Relaxed point defects in La3Co2B2N3 (I4/mmm)

Each is one defect in a periodic cell, named by the atoms that it adds and removes. Nearby atoms may have rearranged, and its site needn't be the most stable one. Unless it was free, the lattice is the bulk crystal's, which may come from another functional.

One N vacancy (B18Co18La27N26, net moment 1 μB), relaxed in r2SCAN:
89
Lattice="11.1743 0 0 -5.5871 -5.5871 10.0304 0 -22.3485 20.0607" pbc="T T T"
La 0 0 0
La 3.733 0 0
La 7.441 0 0
La 1.86 -1.86 2.69
La 5.587 -1.867 2.659
La 9.314 -1.86 2.69
B 0 -3.733 4.025
B 3.718 -3.718 4.028
B 7.456 -3.718 4.028
Co 0 -5.587 5.015
Co 3.719 -5.587 5.016
Co 7.456 -5.587 5.016
Co -1.859 -3.728 5.015
Co 1.859 -3.728 5.015
Co 5.587 -3.719 5.016
B 1.854 -5.587 6.005
B 5.587 -5.587 6.007
B 9.321 -5.587 6.005
La 3.727 -7.448 7.341
La 7.448 -7.448 7.341
La 0 -7.454 7.371
N -1.863 -5.587 7.487
N 1.863 -5.587 7.487
N 5.587 -5.587 7.494
N 3.707 -11.174 10.03
N 7.467 -11.174 10.03
La 5.587 -9.32 10.03
La -1.949 -9.226 10.03
La 1.949 -9.226 10.03
N -3.68 -7.494 10.03
N 0 -7.467 10.03
N 3.68 -7.494 10.03
N 1.862 -13.036 12.571
N 5.587 -13.037 12.574
N 9.313 -13.036 12.571
N -1.862 -9.313 12.571
N 1.862 -9.313 12.571
N 5.587 -9.312 12.574
La 3.72 -11.174 12.689
La 7.454 -11.174 12.689
La 0 -11.174 12.84
B -1.869 -13.043 14.059
B 1.869 -13.043 14.059
B 5.587 -13.028 14.055
Co 0 -16.761 15.046
Co -1.859 -14.902 15.046
Co 1.859 -14.902 15.046
Co 5.587 -14.893 15.045
Co -3.728 -13.033 15.046
Co 0 -13.043 15.046
Co 3.728 -13.033 15.046
B 0 -14.908 16.036
B 3.718 -14.893 16.033
B 7.456 -14.893 16.033
La 5.587 -16.761 17.251
La -1.867 -16.761 17.402
La 1.867 -16.761 17.402
N 0 -18.624 17.517
N 3.726 -18.623 17.52
N 7.449 -18.623 17.52
N -3.726 -14.9 17.52
N 0 -14.899 17.517
N 3.726 -14.9 17.52
N 5.587 -20.468 20.061
N -1.907 -20.442 20.061
N 1.907 -20.442 20.061
La -3.639 -18.71 20.061
La 3.639 -18.71 20.061
La 0 -18.615 20.061
N 0 -22.349 22.597
N 3.725 -22.349 22.604
N 7.45 -22.349 22.604
La 5.587 -20.482 22.72
La -1.86 -20.488 22.751
La 1.86 -20.488 22.751
B -3.733 -22.349 24.086
B 0 -22.349 24.084
B 3.733 -22.349 24.086
Co -3.728 -24.207 25.076
Co 0 -24.217 25.075
Co 3.728 -24.207 25.076
Co -1.869 -22.349 25.075
Co 1.869 -22.349 25.075
B -1.869 -24.217 26.063
B 1.869 -24.217 26.063
B 5.587 -24.202 26.066
La -3.727 -26.075 27.401
La 0 -26.069 27.432
La 3.727 -26.075 27.401
